Relaxed surfaces of LaYTi2S2O5 (I4mm)

Miller indices refer to the conventional cell with roughly a = 3.8 Å, c = 23.1 Å. A slab's termination, or an adsorbate's site, needn't be the most stable one. Unless it was free, the lattice is the bulk crystal's, which may come from another functional.

A (001) slab (1 La, 5 O, 2 S, 2 Ti and 1 Y atoms), relaxed in r2SCAN with the first 2 atoms held:
11
Lattice="3.83 0 0 0 3.83 0 0 0 25.1299" pbc="T T F"
O 0 0 12.4
Ti 0 0 14.177
S 0 0 7.757
Y 1.915 1.915 8.711
O 1.915 0 10.179
O 0 1.915 10.179
Ti 0 0 10.599
O 1.915 0 14.631
O 0 1.915 14.631
La 1.915 1.915 16.307
S 0 0 17.292

A (110) slab (4 La, 20 O, 8 S, 8 Ti and 4 Y atoms), relaxed in r2SCAN:
44
Lattice="5.4165 0 0 -2.7082 11.6427 0 0 0 26.473" pbc="T T F"
O 1.017 2.325 8.084
O -0.997 9.369 8.18
La 2.477 3.943 8.991
S -0.186 4.981 9.013
S 2.561 7.203 8.963
Ti 3.068 9.698 9.211
O 2.69 11.49 9.153
Y -0.054 7.728 9.326
Ti 0.157 1.612 9.412
O 3.977 2.306 10.34
O 1.262 9.327 10.498
O 1.344 2.276 10.682
O -1.4 9.329 10.743
La -0.051 4.025 11.829
S 2.653 4.887 11.758
O 2.811 0.038 11.885
Ti 2.818 1.808 11.893
Y 2.665 7.85 11.883
Ti 0.151 9.842 11.884
S -0.046 6.97 11.95
O 4.138 2.311 13.142
O 1.436 9.377 13.157
O 1.43 2.311 13.331
O -1.272 9.377 13.316
S 2.662 6.97 14.523
O 0.103 0.038 14.588
Ti 0.109 1.808 14.58
La 2.657 4.025 14.644
Y -0.044 7.85 14.59
Ti 2.86 9.842 14.589
S -0.055 4.887 14.715
O 1.308 9.329 15.73
O 4.052 2.276 15.791
O -1.446 9.327 15.975
O 1.269 2.306 16.132
Ti 2.866 1.612 17.061
Y 2.654 7.728 17.147
Ti 0.36 9.698 17.262
O -0.018 11.49 17.32
La -0.231 3.943 17.482
S 2.522 4.981 17.46
S -0.147 7.203 17.51
O 1.711 9.369 18.293
O 3.725 2.325 18.389

A (101) slab (3 La, 15 O, 6 S, 6 Ti and 3 Y atoms), relaxed in r2SCAN with the first 11 atoms held:
33
Lattice="3.83 0 0 -1.915 11.7991 0 0 0 26.2487" pbc="T T F"
O 0 1.901 11.599
La 1.915 3.553 11.871
S 1.915 6.637 12.378
O 0 8.957 12.76
Ti 1.915 9.365 12.827
O 1.915 11.156 13.122
Ti 0 1.11 13.41
O 1.915 1.59 13.489
S 0 4.202 13.918
Y 0 7.146 14.403
O 1.915 8.646 14.649
O 0 2.78 7.939
La 1.915 4.096 8.146
S 1.915 7.485 8.47
O 0 0.017 9.118
O 0 9.767 9.101
Ti 1.915 9.882 9.187
Ti 0 1.705 9.564
O 1.915 2.269 9.694
S 0 4.92 10.088
Y 0 7.726 10.522
O 1.915 9.275 10.896
O 0 1.264 15.441
La 1.915 3.029 15.878
S 1.915 5.924 15.975
O 0 8.283 16.494
Ti 1.915 8.705 16.659
O 1.915 10.5 17.016
Ti 0 0.499 17.081
O 1.915 0.835 17.377
S 0 3.662 17.927
Y 0 6.431 17.881
O 1.915 7.657 18.248

A (100) slab (6 La, 30 O, 12 S, 12 Ti and 6 Y atoms), relaxed in r2SCAN with the first 22 atoms held:
66
Lattice="3.83 0 0 0 23.2854 0 0 0 25.2151" pbc="T T F"
Ti 0 1.755 11.65
O 1.915 2.242 11.65
S 0 4.888 11.65
Y 0 7.872 11.65
O 1.915 9.392 11.65
O 1.915 13.884 11.65
La 0 15.558 11.65
S 0 18.684 11.65
O 1.915 21.035 11.65
Ti 0 21.448 11.65
O 0 23.264 11.65
O 0 2.242 13.565
La 1.915 3.916 13.565
S 1.915 7.041 13.565
O 0 9.392 13.565
Ti 1.915 9.805 13.565
O 1.915 11.621 13.565
Ti 1.915 13.398 13.565
O 0 13.884 13.565
S 1.915 16.531 13.565
Y 1.915 19.514 13.565
O 0 21.035 13.565
S 0 5.058 7.602
O 1.915 2.108 7.702
S 0 18.764 7.687
O 0 23.203 7.726
Ti 0 1.663 7.943
O 1.915 9.009 7.937
O 1.915 14.187 7.916
La 0 15.552 7.882
O 1.915 21.142 7.876
Ti 0 21.319 7.977
Y 0 7.727 8.105
La 1.915 4.03 9.496
O 1.915 11.626 9.546
Y 1.915 19.414 9.649
O 0 2.221 9.688
Ti 1.915 9.783 9.663
Ti 1.915 13.41 9.685
O 0 13.933 9.712
S 1.915 16.588 9.698
O 0 9.359 9.772
O 0 21.002 9.751
S 1.915 6.929 9.906
S 0 18.572 15.309
O 1.915 21.002 15.443
Ti 0 1.767 15.531
O 1.915 2.29 15.503
S 0 4.945 15.517
O 1.915 9.359 15.464
O 1.915 13.863 15.527
Y 0 7.771 15.566
Ti 0 21.426 15.553
La 0 15.672 15.72
O 0 23.269 15.669
Y 1.915 19.37 17.111
Ti 1.915 9.676 17.238
O 0 2.544 17.299
La 1.915 3.91 17.333
O 0 9.499 17.339
Ti 1.915 13.306 17.272
O 0 20.652 17.278
S 1.915 7.122 17.528
O 1.915 11.561 17.489
O 0 13.751 17.513
S 1.915 16.701 17.613
